Relaxed point defects in ZrO2 (Pca21)

Each is one defect in a periodic cell, named by the atoms that it adds and removes. Nearby atoms may have rearranged, and its site needn't be the most stable one. Unless it was free, the lattice is the bulk crystal's, which may come from another functional.

One interstitial Ga atom (GaO64Zr32, charge +3), loosely relaxed in r2SCAN:
97
Lattice="10.5737 0 0 5.2868 -10.1458 0 5.2868 0 -10.1966" pbc="T T T"
Zr 13.411 -6.282 -10.18
Zr 18.693 -6.325 -10.183
Zr 8.125 -1.186 -10.192
Zr 13.42 -1.204 -10.179
O 14.683 -9.955 -8.886
O 20.108 -9.967 -8.879
O 17.324 -5.311 -8.9
O 12.024 -5.227 -8.924
O 9.349 -4.901 -8.94
O 14.661 -4.864 -8.928
O 11.961 -0.246 -8.917
O 6.815 -0.149 -8.908
O 16.456 -7.883 -8.489
O 6.05 -2.93 -8.466
O 11.309 -7.849 -8.43
O 13.893 -7.224 -8.366
O 11.284 -2.903 -8.383
O 8.663 -2.243 -8.437
O 13.969 -2.187 -8.386
O 8.692 -7.423 -8.254
Zr 15.676 -6.188 -7.651
Zr 10.488 -6.028 -7.68
Zr 7.776 -3.908 -7.676
Zr 13.076 -3.856 -7.656
Zr 13.11 -8.936 -7.586
Zr 17.902 -8.95 -7.599
Zr 5.177 -1.373 -7.61
Zr 10.343 -1.25 -7.625
Ga 10 -8.743 -7.433
O 8.829 -9.95 -6.46
O 11.334 -9.897 -6.53
O 6.513 -5.195 -6.355
O 11.818 -5.215 -6.353
O 9.166 -4.913 -6.373
O 14.448 -4.853 -6.357
O 14.203 -10.076 -6.296
O 11.513 -0.087 -6.326
O 9.925 -7.371 -6.016
O 7.091 -2.693 -6.024
O 15.114 -7.3 -5.92
O 12.468 -2.817 -5.885
O 17.667 -7.873 -5.823
O 9.815 -2.278 -5.825
O 4.547 -2.191 -5.837
O 12.519 -7.9 -5.731
Zr 8.104 -6.265 -5.129
Zr 13.429 -6.251 -5.085
Zr 5.454 -3.885 -5.09
Zr 10.774 -3.882 -5.058
Zr 13.351 -1.191 -5.092
Zr 15.922 -8.892 -4.963
Zr 8.12 -1.307 -4.964
Zr 10.764 -8.765 -4.723
O 6.778 -0.12 -3.86
O 9.418 -10.048 -3.826
O 6.777 -5.292 -3.818
O 12.05 -5.281 -3.794
O 9.378 -4.932 -3.82
O 14.716 -4.913 -3.795
O 12.057 -0.177 -3.81
O 14.71 -10.045 -3.733
O 8.922 -7.457 -3.536
O 14.094 -7.371 -3.357
O 6.144 -2.84 -3.379
O 11.367 -2.904 -3.294
O 3.433 -2.256 -3.331
O 8.748 -2.277 -3.261
O 6.122 -7.941 -3.24
O 11.466 -7.901 -3.067
Zr 7.854 -8.988 -2.582
Zr 5.182 -1.238 -2.559
Zr 13.189 -8.997 -2.484
Zr 5.178 -6.266 -2.518
Zr 10.451 -6.202 -2.501
Zr 7.812 -3.937 -2.527
Zr 13.135 -3.908 -2.53
Zr 10.505 -1.251 -2.51
O 9.209 -9.983 -1.283
O 6.551 -5.257 -1.261
O 3.903 -4.943 -1.257
O 9.2 -4.914 -1.271
O 1.314 -0.224 -1.29
O 6.578 -0.233 -1.3
O 14.531 -9.997 -1.214
O 11.865 -5.312 -1.245
O 7.272 -7.955 -0.783
O 9.854 -7.297 -0.785
O 1.962 -2.888 -0.76
O 4.601 -2.225 -0.79
O 4.598 -7.316 -0.736
O 7.248 -2.876 -0.74
O 9.893 -2.228 -0.723
O 12.578 -8.037 -0.64
Zr 5.557 -9.011 -0.103
Zr 10.731 -9.011 -0.074
Zr 5.478 -3.873 -0.021
Zr 10.789 -3.922 -0.034

One interstitial Ga atom (GaO64Zr32, charge +1), loosely relaxed in r2SCAN:
97
Lattice="10.5737 0 0 5.2868 -10.1458 0 5.2868 0 -10.1966" pbc="T T T"
Zr 13.357 -6.308 -10.157
O 9.331 -4.842 -8.963
O 14.624 -9.962 -8.923
O 19.941 -9.832 -8.915
O 17.307 -5.298 -8.911
O 12.06 -5.126 -8.926
O 14.665 -4.883 -8.91
O 11.946 -0.243 -8.93
O 6.689 -0.118 -8.943
O 11.375 -7.61 -8.726
O 16.553 -7.949 -8.401
O 5.998 -2.89 -8.365
O 13.945 -2.123 -8.378
O 13.933 -7.283 -8.348
O 11.265 -2.901 -8.336
O 8.603 -2.174 -8.348
O 8.771 -7.342 -8.2
Zr 10.481 -5.936 -7.682
Zr 10.371 -1.206 -7.656
Zr 13.042 -8.984 -7.58
Zr 18.101 -9.017 -7.628
Ga 10.234 -8.586 -7.556
Zr 15.689 -6.24 -7.642
Zr 7.741 -3.88 -7.645
Zr 13.125 -3.819 -7.637
Zr 5.168 -1.195 -7.6
O 9.036 -10.012 -6.354
O 14.44 -9.965 -6.359
O 6.534 -5.296 -6.38
O 11.853 -5.224 -6.358
O 14.465 -4.888 -6.369
O 9.2 -4.838 -6.391
O 11.727 -0.195 -6.368
O 6.627 -0.441 -6.25
O 9.949 -7.227 -5.862
O 7.191 -7.975 -5.808
O 12.578 -7.999 -5.779
O 15.169 -7.259 -5.821
O 7.272 -2.986 -5.769
O 12.522 -2.885 -5.815
O 4.59 -2.232 -5.829
O 9.892 -2.2 -5.798
Zr 10.838 -9.046 -5.072
Zr 15.984 -8.966 -5.068
Zr 8.142 -6.289 -5.148
Zr 13.409 -6.262 -5.09
Zr 5.484 -3.918 -5.095
Zr 10.763 -3.883 -5.062
Zr 8.136 -1.246 -5.064
Zr 13.379 -1.225 -5.067
O 9.402 -10.006 -3.825
O 14.654 -9.999 -3.801
O 6.74 -5.318 -3.825
O 12.019 -5.276 -3.81
O 9.37 -4.909 -3.825
O 14.661 -4.904 -3.821
O 6.756 -0.205 -3.766
O 12.009 -0.211 -3.841
O 8.691 -7.307 -3.357
O 11.328 -7.962 -3.257
O 13.959 -7.285 -3.295
O 6.015 -2.923 -3.254
O 11.318 -2.907 -3.259
O 3.38 -2.215 -3.253
O 5.996 -8.007 -3.24
O 8.674 -2.244 -3.23
Zr 7.824 -8.99 -2.624
Zr 5.151 -6.269 -2.568
Zr 10.418 -6.28 -2.554
Zr 7.787 -3.945 -2.555
Zr 10.426 -1.226 -2.557
Zr 13.08 -8.958 -2.532
Zr 13.085 -3.914 -2.54
Zr 5.163 -1.21 -2.544
O 9.167 -9.967 -1.285
O 14.481 -9.978 -1.277
O 6.51 -5.276 -1.257
O 11.821 -5.298 -1.264
O 3.884 -4.902 -1.275
O 9.151 -4.916 -1.256
O 1.275 -0.24 -1.316
O 6.529 -0.191 -1.259
O 7.255 -7.966 -0.85
O 4.532 -7.291 -0.787
O 12.517 -7.977 -0.682
O 9.854 -7.278 -0.733
O 1.958 -2.913 -0.7
O 7.236 -2.863 -0.731
O 4.588 -2.17 -0.703
O 9.89 -2.196 -0.701
Zr 5.519 -8.958 -0.196
Zr 10.702 -8.991 -0.034
Zr 13.383 -6.266 -0.025
Zr 10.751 -3.913 -0.01
Zr 5.487 -3.849 -0.039
Zr 2.803 -1.181 -0.003
Zr 8.116 -1.184 -0.017

One interstitial Ga atom (GaO64Zr32, charge -1), loosely relaxed in r2SCAN:
97
Lattice="10.5737 0 0 5.2868 -10.1458 0 5.2868 0 -10.1966" pbc="T T T"
Zr 16.105 -8.888 -10.164
Zr 13.431 -6.13 -10.158
Zr 13.367 -1.165 -10.191
Zr 10.751 -9.029 -10.136
Ga 13.444 -8.665 -10.146
Zr 8.024 -1.204 -10.124
O 14.685 -10.072 -8.904
O 19.89 -9.96 -8.904
O 11.948 -5.259 -8.918
O 17.261 -5.293 -8.924
O 9.331 -4.881 -8.915
O 14.62 -4.839 -8.905
O 12.007 -0.169 -8.917
O 6.559 -0.446 -8.78
O 11.273 -2.898 -8.365
O 11.21 -8.007 -8.314
O 16.516 -7.966 -8.314
O 8.596 -7.241 -8.341
O 5.938 -2.985 -8.303
O 8.62 -2.251 -8.344
O 13.877 -2.195 -8.334
O 13.815 -7.058 -7.993
Zr 10.394 -6.249 -7.657
Zr 12.97 -8.972 -7.595
Zr 18.352 -8.969 -7.639
Zr 15.661 -6.241 -7.605
Zr 7.73 -3.923 -7.639
Zr 13.038 -3.927 -7.639
Zr 5.067 -1.241 -7.611
Zr 10.411 -1.228 -7.634
O 14.404 -9.979 -6.378
O 11.786 -5.273 -6.363
O 9.15 -4.892 -6.37
O 11.786 -0.217 -6.402
O 9.126 -9.982 -6.35
O 6.508 -5.288 -6.334
O 14.452 -4.83 -6.315
O 6.468 -0.176 -6.313
O 9.867 -7.271 -5.853
O 7.234 -8.002 -5.806
O 15.181 -7.241 -5.758
O 7.213 -2.903 -5.79
O 12.488 -2.902 -5.823
O 4.576 -2.21 -5.754
O 9.854 -2.194 -5.79
O 12.496 -7.983 -5.725
Zr 15.975 -9.001 -5.175
Zr 10.713 -8.949 -5.061
Zr 8.098 -6.27 -5.114
Zr 13.412 -6.272 -5.096
Zr 5.446 -3.924 -5.058
Zr 10.726 -3.903 -5.089
Zr 8.059 -1.189 -5.089
Zr 13.373 -1.231 -5.111
O 11.937 -0.249 -3.889
O 9.331 -9.994 -3.812
O 14.618 -9.963 -3.831
O 6.738 -5.284 -3.782
O 12.019 -5.26 -3.835
O 9.341 -4.882 -3.826
O 14.681 -4.925 -3.771
O 6.691 -0.203 -3.792
O 5.95 -7.983 -3.43
O 8.708 -7.322 -3.39
O 11.267 -2.91 -3.253
O 3.332 -2.193 -3.26
O 8.614 -2.18 -3.254
O 11.288 -7.968 -3.238
O 13.934 -7.258 -3.215
O 5.981 -2.869 -3.248
Zr 7.683 -8.964 -2.775
Zr 13.061 -8.97 -2.553
Zr 10.44 -6.241 -2.56
Zr 10.391 -1.2 -2.552
Zr 5.197 -6.338 -2.467
Zr 7.76 -3.883 -2.54
Zr 13.075 -3.915 -2.548
Zr 5.115 -1.192 -2.532
O 14.423 -9.976 -1.278
O 9.082 -9.777 -1.251
O 6.496 -5.158 -1.254
O 11.854 -5.234 -1.297
O 3.888 -4.876 -1.25
O 9.187 -4.796 -1.287
O 1.204 -0.185 -1.328
O 6.481 -0.177 -1.262
O 7.078 -7.665 -1.201
O 12.557 -7.958 -0.705
O 4.587 -7.275 -0.652
O 10.048 -7.048 -0.737
O 1.914 -2.887 -0.719
O 7.2 -2.842 -0.712
O 9.874 -2.167 -0.679
O 4.54 -2.132 -0.72
Zr 13.39 -6.238 -0.002
Zr 5.423 -3.855 -0.002
Zr 10.753 -3.889 -0.008

One interstitial Ga atom (GaO64Zr32, atomic moments summing to 0.8 μB), loosely relaxed in r2SCAN:
97
Lattice="10.5737 0 0 5.2868 -10.1458 0 5.2868 0 -10.1966" pbc="T T T"
Zr 16.216 -8.984 -10.174
Zr 18.674 -6.23 -10.178
Zr 16.034 -3.894 -10.187
Zr 10.686 -3.828 -10.177
Zr 13.405 -1.197 -10.188
Zr 10.725 -9.006 -10.14
Zr 13.329 -6.038 -10.132
Zr 8.041 -1.204 -10.142
O 14.717 -10.003 -8.913
O 19.916 -9.957 -8.902
O 17.258 -5.282 -8.91
O 11.913 -5.224 -8.867
O 9.319 -4.87 -8.901
O 14.607 -4.811 -8.89
O 12.044 -0.179 -8.919
O 6.597 -0.395 -8.809
O 11.278 -2.867 -8.36
O 8.625 -2.221 -8.365
O 11.214 -7.984 -8.329
O 16.572 -7.971 -8.34
O 8.612 -7.242 -8.347
O 5.959 -2.957 -8.318
O 13.896 -2.182 -8.323
O 13.861 -7.11 -8.126
Zr 12.981 -8.966 -7.626
Zr 18.373 -8.96 -7.619
Zr 15.666 -6.258 -7.633
Zr 10.386 -6.242 -7.632
Zr 7.734 -3.908 -7.631
Zr 13.037 -3.894 -7.607
Zr 5.096 -1.227 -7.61
Zr 10.41 -1.21 -7.627
O 14.398 -9.983 -6.385
O 9.142 -4.887 -6.352
O 11.793 -0.213 -6.404
O 9.143 -9.985 -6.348
O 6.504 -5.288 -6.335
O 11.783 -5.27 -6.336
O 14.443 -4.856 -6.32
O 6.476 -0.175 -6.322
O 7.235 -8.002 -5.799
O 12.488 -7.964 -5.756
O 9.854 -7.276 -5.849
O 15.154 -7.26 -5.805
O 7.209 -2.901 -5.797
O 12.486 -2.905 -5.797
O 4.574 -2.219 -5.765
O 9.853 -2.198 -5.797
Zr 15.97 -8.997 -5.188
Zr 10.719 -8.949 -5.07
Zr 8.089 -6.266 -5.107
Zr 13.4 -6.269 -5.079
Zr 5.442 -3.932 -5.062
Zr 10.716 -3.908 -5.07
Zr 8.063 -1.194 -5.095
Zr 13.38 -1.229 -5.113
O 11.931 -0.26 -3.889
O 9.327 -9.998 -3.822
O 14.619 -9.967 -3.835
O 6.737 -5.281 -3.772
O 11.996 -5.284 -3.8
O 9.348 -4.907 -3.802
O 14.672 -4.923 -3.767
O 6.692 -0.2 -3.803
O 16.516 -7.976 -3.451
O 8.712 -7.325 -3.382
O 5.992 -2.869 -3.254
O 3.335 -2.204 -3.251
O 8.627 -2.185 -3.253
O 11.284 -7.98 -3.218
O 13.938 -7.268 -3.227
O 11.266 -2.916 -3.236
Zr 7.674 -8.964 -2.797
Zr 13.08 -8.982 -2.574
Zr 5.114 -1.197 -2.559
Zr 10.402 -1.194 -2.555
Zr 5.191 -6.334 -2.472
Zr 10.403 -6.277 -2.53
Zr 7.76 -3.877 -2.534
Zr 13.057 -3.922 -2.541
O 14.442 -9.967 -1.273
O 9.112 -9.778 -1.259
O 11.801 -5.286 -1.255
O 9.184 -4.852 -1.278
O 6.531 -0.217 -1.273
O 1.227 -0.147 -1.315
O 7.064 -7.626 -1.248
O 6.452 -5.129 -1.242
O 3.857 -4.878 -1.238
O 12.545 -7.959 -0.717
O 4.573 -7.273 -0.66
O 1.925 -2.891 -0.711
O 7.218 -2.862 -0.693
O 9.889 -2.175 -0.691
O 4.552 -2.112 -0.723
O 9.851 -7.263 -0.631
Ga 8.172 -8.582 -0.021

One interstitial Ga atom (GaO64Zr32, charge +2, atomic moments summing to 0.8 μB), loosely relaxed in r2SCAN:
97
Lattice="10.5737 0 0 5.2868 -10.1458 0 5.2868 0 -10.1966" pbc="T T T"
Zr 13.393 -6.276 -10.195
Zr 8.088 -1.188 -10.192
O 9.331 -4.846 -8.962
O 14.631 -9.961 -8.917
O 19.969 -9.837 -8.872
O 17.3 -5.302 -8.915
O 12.045 -5.174 -8.937
O 14.658 -4.868 -8.924
O 11.931 -0.255 -8.937
O 6.7 -0.117 -8.91
O 11.346 -7.721 -8.551
O 16.511 -7.945 -8.419
O 13.929 -7.263 -8.376
O 6.003 -2.908 -8.385
O 13.94 -2.125 -8.367
O 11.265 -2.922 -8.343
O 8.604 -2.178 -8.348
O 8.711 -7.332 -8.213
Zr 10.49 -5.939 -7.681
Zr 7.753 -3.897 -7.65
Zr 10.371 -1.229 -7.652
Zr 13.108 -8.971 -7.605
Zr 18.022 -9.006 -7.644
Zr 15.681 -6.221 -7.647
Zr 13.11 -3.833 -7.642
Zr 5.18 -1.257 -7.616
Ga 10.07 -8.568 -7.489
O 14.44 -9.971 -6.351
O 9.081 -9.932 -6.376
O 6.529 -5.28 -6.38
O 11.847 -5.211 -6.358
O 9.194 -4.859 -6.387
O 14.462 -4.881 -6.372
O 11.73 -0.192 -6.363
O 6.58 -0.337 -6.286
O 9.956 -7.28 -5.92
O 7.173 -7.962 -5.821
O 12.563 -7.984 -5.808
O 15.16 -7.268 -5.838
O 7.245 -2.94 -5.808
O 12.526 -2.864 -5.82
O 4.593 -2.209 -5.836
O 9.881 -2.204 -5.804
Zr 15.983 -8.961 -5.05
Zr 8.124 -6.285 -5.146
Zr 13.412 -6.267 -5.092
Zr 5.478 -3.914 -5.093
Zr 10.768 -3.869 -5.058
Zr 8.123 -1.233 -5.079
Zr 13.392 -1.203 -5.078
Zr 10.857 -9.029 -4.996
O 9.408 -10.011 -3.814
O 14.663 -9.999 -3.789
O 6.746 -5.312 -3.838
O 12.025 -5.277 -3.816
O 9.373 -4.915 -3.84
O 14.669 -4.91 -3.822
O 6.769 -0.206 -3.767
O 12.026 -0.203 -3.832
O 8.711 -7.323 -3.382
O 13.972 -7.294 -3.294
O 6.023 -2.921 -3.267
O 11.318 -2.91 -3.253
O 3.382 -2.219 -3.278
O 8.68 -2.237 -3.253
O 6.013 -7.998 -3.233
O 11.352 -7.961 -3.243
Zr 7.822 -8.981 -2.599
Zr 5.155 -6.268 -2.56
Zr 10.43 -6.263 -2.566
Zr 7.796 -3.933 -2.573
Zr 13.107 -8.967 -2.511
Zr 13.097 -3.916 -2.547
Zr 5.16 -1.226 -2.536
Zr 10.434 -1.226 -2.548
O 9.165 -9.975 -1.278
O 6.533 -5.273 -1.273
O 11.835 -5.306 -1.272
O 3.895 -4.908 -1.277
O 9.176 -4.904 -1.28
O 1.273 -0.233 -1.297
O 6.532 -0.2 -1.265
O 14.488 -9.979 -1.249
O 7.25 -7.962 -0.795
O 9.857 -7.281 -0.765
O 12.527 -7.992 -0.669
O 4.56 -7.287 -0.749
O 1.96 -2.912 -0.709
O 7.239 -2.868 -0.737
O 4.584 -2.18 -0.706
O 9.888 -2.198 -0.698
Zr 5.521 -8.973 -0.152
Zr 10.699 -8.996 -0.056
Zr 13.386 -6.275 -0.021
Zr 5.484 -3.865 -0.049
Zr 10.764 -3.921 -0.033
Zr 8.112 -1.199 -0.013
